Relaxed surfaces of Hf8ON2 (C2/m)

Miller indices refer to the conventional cell with roughly a = 10.1 Å, b = 7.6 Å, c = 4.8 Å, beta = 91.1°. A slab's termination, or an adsorbate's site, needn't be the most stable one. Unless it was free, the lattice is the bulk crystal's, which may come from another functional.

A (001) slab with S added as an adsorbate (Hf32N8O4S), relaxed in r2SCAN with the first 23 atoms held:
45
Lattice="6.3022 0 0 -2.7884 12.1047 0 0 0 24.6534" pbc="T T F"
O -2.706 12.055 6.46
Hf -0.244 1.759 7.385
N 4.899 3.617 7.444
Hf 0.439 4.821 7.434
Hf 1.522 7.845 7.442
N 0.307 9.644 7.449
Hf 2.159 10.883 7.366
Hf -0.987 11.421 7.446
Hf 3.666 5.404 7.551
Hf 3.032 2.397 7.695
Hf -1.54 8.384 7.692
Hf 4.348 0.541 9.832
Hf 1.255 1.111 9.813
Hf -0.22 6.596 9.847
Hf 3.628 10.227 9.828
N 3.055 2.338 9.88
Hf 4.965 3.6 9.933
Hf 1.889 4.178 9.857
Hf 2.998 7.18 9.854
N -1.502 8.396 9.898
Hf 0.394 9.645 9.918
O 1.671 5.997 11.093
O 3.446 12.045 11.06
Hf 3.005 2.247 12.221
Hf 3.503 5.357 12.235
Hf -1.496 8.274 12.245
Hf -1.059 11.369 12.231
Hf -0.205 1.826 12.308
N 4.829 3.618 12.281
N 0.307 9.671 12.257
Hf 2.026 10.997 12.318
Hf 0.299 4.912 12.362
Hf 1.596 7.894 12.391
Hf 4.799 3.639 14.48
Hf 0.271 9.771 14.468
N 3.055 2.236 14.621
Hf 3.506 9.958 14.613
Hf 1.42 0.794 14.73
Hf 0.009 6.657 14.742
N -1.434 8.304 14.711
Hf 4.527 0.61 14.754
Hf 1.715 3.956 14.837
Hf 3.199 6.803 14.785
O 1.626 5.831 15.719
S -0.045 2.36 16.143

A (001) slab with CO added as an adsorbate (CHf32N8O5), relaxed in r2SCAN with the first 23 atoms held:
46
Lattice="6.3022 0 0 -2.7884 12.1047 0 0 0 24.6534" pbc="T T F"
O -2.706 12.055 6.46
Hf -0.244 1.759 7.385
N 4.899 3.617 7.444
Hf 0.439 4.821 7.434
Hf 1.522 7.845 7.442
N 0.307 9.644 7.449
Hf 2.159 10.883 7.366
Hf -0.987 11.421 7.446
Hf 3.666 5.404 7.551
Hf 3.032 2.397 7.695
Hf -1.54 8.384 7.692
Hf 4.348 0.541 9.832
Hf 1.255 1.111 9.813
Hf -0.22 6.596 9.847
Hf 3.628 10.227 9.828
N 3.055 2.338 9.88
Hf 4.965 3.6 9.933
Hf 1.889 4.178 9.857
Hf 2.998 7.18 9.854
N -1.502 8.396 9.898
Hf 0.394 9.645 9.918
O 1.671 5.997 11.093
O 3.446 12.045 11.06
Hf 2.92 2.396 12.201
Hf -1.622 8.438 12.23
Hf -0.313 1.736 12.291
N 4.845 3.59 12.266
Hf 0.36 4.798 12.337
Hf 3.577 5.421 12.324
Hf 1.452 7.776 12.303
N 0.336 9.649 12.283
Hf 2.217 10.785 12.318
Hf -0.942 11.477 12.361
Hf 4.856 3.565 14.437
Hf 0.373 9.559 14.445
Hf 4.166 0.511 14.691
N 2.988 2.382 14.742
Hf -0.255 6.588 14.693
N -1.493 8.425 14.706
C -0.601 11.475 14.694
Hf 1.858 4.25 14.771
Hf 2.889 7.306 14.799
Hf 3.743 10.38 14.838
Hf 1.071 1.219 14.855
O 5.842 0.064 15.748
O 1.512 6.05 15.683

A (001) slab with CO added as an adsorbate (CHf32N8O5), relaxed in r2SCAN with the first 23 atoms held:
46
Lattice="6.3022 0 0 -2.7884 12.1047 0 0 0 24.6534" pbc="T T F"
O -2.706 12.055 6.46
Hf -0.244 1.759 7.385
N 4.899 3.617 7.444
Hf 0.439 4.821 7.434
Hf 1.522 7.845 7.442
N 0.307 9.644 7.449
Hf 2.159 10.883 7.366
Hf -0.987 11.421 7.446
Hf 3.666 5.404 7.551
Hf 3.032 2.397 7.695
Hf -1.54 8.384 7.692
Hf 4.348 0.541 9.832
Hf 1.255 1.111 9.813
Hf -0.22 6.596 9.847
Hf 3.628 10.227 9.828
N 3.055 2.338 9.88
Hf 4.965 3.6 9.933
Hf 1.889 4.178 9.857
Hf 2.998 7.18 9.854
N -1.502 8.396 9.898
Hf 0.394 9.645 9.918
O 1.671 5.997 11.093
O 3.446 12.045 11.06
Hf 3.021 2.232 12.208
Hf 3.494 5.355 12.193
Hf -1.497 8.252 12.239
N 0.304 9.659 12.241
Hf -1.067 11.348 12.236
N 4.856 3.608 12.294
Hf 0.27 4.951 12.329
Hf 2.014 11.003 12.319
Hf -0.138 1.833 12.433
Hf 1.589 7.888 12.391
Hf 4.663 3.717 14.45
Hf 0.241 9.723 14.462
N 3.097 2.198 14.564
Hf 3.477 9.875 14.591
Hf 4.517 0.622 14.719
Hf -0.033 6.614 14.746
N -1.464 8.248 14.716
Hf 1.493 0.698 14.792
Hf 1.577 3.842 14.834
Hf 3.156 6.727 14.786
C -0.22 2.129 15.079
O 1.574 5.732 15.689
O 0.868 2.28 16.043

A (001) slab with N added as an adsorbate (Hf32N9O4), relaxed in RPBE with the first 33 atoms held:
45
Lattice="6.3739 0 0 -2.8682 12.2563 0 0 0 24.7723" pbc="T T F"
O -2.784 12.213 6.461
Hf -0.257 1.783 7.406
N 4.938 3.66 7.439
Hf 0.424 4.881 7.446
N 0.265 9.767 7.446
Hf 2.134 11.019 7.38
Hf 1.5 7.951 7.464
Hf -1.048 11.561 7.472
Hf 3.693 5.469 7.584
Hf 3.064 2.433 7.72
Hf -1.59 8.499 7.716
Hf 4.391 0.551 9.861
Hf 1.27 1.118 9.858
N 3.084 2.367 9.934
Hf 1.894 4.223 9.899
Hf -0.254 6.68 9.873
Hf 3.007 7.265 9.898
Hf 3.628 10.347 9.87
Hf 5.008 3.646 9.98
N -1.552 8.501 9.951
Hf 0.36 9.766 9.965
O 3.438 12.197 11.118
O 1.667 6.072 11.154
Hf 2.966 2.367 12.292
N 4.89 3.646 12.338
Hf -1.628 8.503 12.307
N 0.283 9.768 12.321
Hf -0.295 1.79 12.373
Hf 0.329 4.895 12.414
Hf 3.583 5.462 12.411
Hf 1.478 7.922 12.402
Hf 2.098 11.004 12.374
Hf -1.015 11.589 12.4
Hf 4.896 3.549 14.563
Hf 0.342 9.734 14.562
Hf 4.083 0.499 14.665
Hf -0.252 6.697 14.798
N -1.54 8.525 14.815
Hf 3.729 10.396 14.808
Hf 1.099 1.228 14.863
N 2.98 2.368 14.857
Hf 1.862 4.28 14.864
Hf 2.924 7.321 14.91
N -0.761 11.581 14.896
O 1.504 6.085 15.818

A (001) slab with N added as an adsorbate (Hf32N9O4), relaxed in RPBE with the first 33 atoms held:
45
Lattice="6.3739 0 0 -2.8682 12.2563 0 0 0 24.7723" pbc="T T F"
O -2.784 12.213 6.461
Hf -0.257 1.783 7.406
N 4.938 3.66 7.439
Hf 0.424 4.881 7.446
N 0.265 9.767 7.446
Hf 2.134 11.019 7.38
Hf 1.5 7.951 7.464
Hf -1.048 11.561 7.472
Hf 3.693 5.469 7.584
Hf 3.064 2.433 7.72
Hf -1.59 8.499 7.716
Hf 4.391 0.551 9.861
Hf 1.27 1.118 9.858
N 3.084 2.367 9.934
Hf 1.894 4.223 9.899
Hf -0.254 6.68 9.873
Hf 3.007 7.265 9.898
Hf 3.628 10.347 9.87
Hf 5.008 3.646 9.98
N -1.552 8.501 9.951
Hf 0.36 9.766 9.965
O 3.438 12.197 11.118
O 1.667 6.072 11.154
Hf 2.966 2.367 12.292
N 4.89 3.646 12.338
Hf -1.628 8.503 12.307
N 0.283 9.768 12.321
Hf -0.295 1.79 12.373
Hf 0.329 4.895 12.414
Hf 3.583 5.462 12.411
Hf 1.478 7.922 12.402
Hf 2.098 11.004 12.374
Hf -1.015 11.589 12.4
Hf 4.921 3.596 14.538
Hf 0.294 9.729 14.526
Hf 4.368 0.546 14.796
N 3.07 2.378 14.836
Hf -0.227 6.687 14.797
N -1.532 8.475 14.829
Hf 1.134 1.151 14.916
Hf 1.866 4.234 14.87
Hf 2.958 7.265 14.893
Hf 3.593 10.365 14.887
O 1.516 6.062 15.817
N 3.224 12.188 15.773

A (001) slab with O beyond the crystal's formula (Hf24N6O4), relaxed in r2SCAN:
34
Lattice="6.3022 0 0 -1.7569 6.0523 0 0 0 29.48" pbc="T T F"
O 6.26 0.032 7.716
Hf -0.325 4.977 8.64
Hf 0.184 1.855 8.664
N 1.453 3.642 8.722
Hf 2.815 5.358 8.664
Hf 3.236 2.303 8.969
Hf 1.874 0.579 11.115
Hf 4.977 0.995 11.075
N 3.241 2.299 11.143
Hf 4.511 4.092 11.115
Hf 1.406 3.677 11.158
O -1.668 5.985 12.329
Hf 0.226 1.858 13.512
Hf 3.281 2.269 13.497
Hf 2.824 5.317 13.512
N 1.466 3.632 13.584
Hf -0.247 4.918 13.596
Hf 5.022 0.961 15.884
N 3.309 2.248 15.896
Hf 1.951 0.562 15.968
Hf 1.494 3.611 15.983
Hf 4.549 4.021 15.968
O -1.616 5.946 17.151
Hf 3.37 2.202 18.322
N 1.534 3.581 18.337
Hf 0.264 1.788 18.365
Hf -0.202 4.884 18.405
Hf 2.902 5.3 18.365
Hf 1.54 3.577 20.511
Hf 1.961 0.521 20.816
Hf 5.101 0.902 20.84
N 3.322 2.238 20.758
Hf 4.591 4.024 20.816
O -1.485 5.848 21.764

A (001) slab with Hf8O3 beyond the crystal's formula (Hf48N10O8), relaxed in r2SCAN:
66
Lattice="7.569 0 0 0 10.0786 0 0 0 29.48" pbc="T T F"
O 0 0.079 7.722
O 3.785 5.108 7.73
Hf 3.785 3.246 8.645
Hf 0 8.335 8.614
Hf 1.594 0.986 8.69
N 3.785 1.031 8.72
Hf 5.975 0.986 8.69
Hf 2.191 6.005 8.653
Hf 5.378 6.005 8.653
Hf 0 3.794 8.958
Hf 3.785 8.892 8.963
Hf 0 1.667 11.098
Hf 2.185 3.903 11.098
Hf 5.385 3.903 11.098
Hf 3.785 6.694 11.056
Hf 1.584 8.923 11.107
N 3.785 8.864 11.134
Hf 5.985 8.923 11.107
Hf 3.785 1.084 11.162
N 0 3.824 11.174
Hf 0 6.118 11.181
O 3.785 4.928 12.323
O 0 9.966 12.331
Hf 1.624 0.928 13.521
Hf 5.945 0.928 13.521
Hf 0 3.785 13.496
Hf 2.169 5.978 13.514
Hf 5.4 5.978 13.514
Hf 3.785 8.812 13.491
N 3.785 1.012 13.58
Hf 3.785 3.155 13.591
N 0 6.046 13.596
Hf 0 8.189 13.595
Hf 0 1.602 15.885
N 0 3.745 15.884
Hf 3.785 6.636 15.889
N 3.785 8.779 15.9
Hf 3.785 0.978 15.989
Hf 2.169 3.813 15.966
Hf 5.4 3.813 15.966
Hf 0 6.006 15.984
Hf 1.624 8.863 15.959
Hf 5.945 8.863 15.959
O 0 9.903 17.149
O 3.785 4.862 17.157
N 3.785 0.927 18.346
Hf 0 3.673 18.299
N 0 5.967 18.306
Hf 3.785 8.706 18.318
Hf 1.584 0.867 18.373
Hf 5.985 0.867 18.373
Hf 3.785 3.097 18.424
Hf 2.185 5.887 18.382
Hf 5.385 5.887 18.382
Hf 0 8.124 18.382
Hf 3.785 0.899 20.517
Hf 0 5.996 20.522
Hf 2.191 3.786 20.827
Hf 5.378 3.786 20.827
Hf 3.785 6.545 20.835
Hf 1.594 8.805 20.791
N 3.785 8.76 20.76
Hf 5.975 8.805 20.791
Hf 0 1.456 20.866
O 3.785 4.683 21.75
O 0 9.712 21.758

A (001) slab with Hf8O2 beyond the crystal's formula (Hf24N4O4), relaxed in r2SCAN:
32
Lattice="6.3022 0 0 -1.7569 6.0523 0 0 0 29.48" pbc="T T F"
O 6.217 0.064 7.741
Hf -0.367 5.009 8.613
Hf 0.164 1.874 8.687
Hf 2.791 5.372 8.687
Hf 3.255 2.288 8.948
Hf 1.87 0.592 11.087
Hf 4.969 1.001 11.08
Hf 4.498 4.091 11.087
N 3.245 2.296 11.165
Hf 1.408 3.675 11.182
O -1.668 5.985 12.327
Hf 0.227 1.853 13.524
Hf 3.278 2.271 13.49
Hf 2.829 5.317 13.524
N 1.465 3.633 13.591
Hf -0.249 4.92 13.59
Hf 5.025 0.959 15.891
N 3.311 2.246 15.889
Hf 1.947 0.562 15.956
Hf 1.498 3.608 15.99
Hf 4.548 4.026 15.956
O -1.616 5.946 17.153
Hf 3.367 2.204 18.298
N 1.53 3.584 18.315
Hf 0.277 1.788 18.393
Hf -0.194 4.878 18.4
Hf 2.905 5.288 18.393
Hf 1.52 3.591 20.532
Hf 1.984 0.507 20.793
Hf 4.611 4.006 20.793
Hf 5.143 0.871 20.867
O -1.441 5.815 21.739
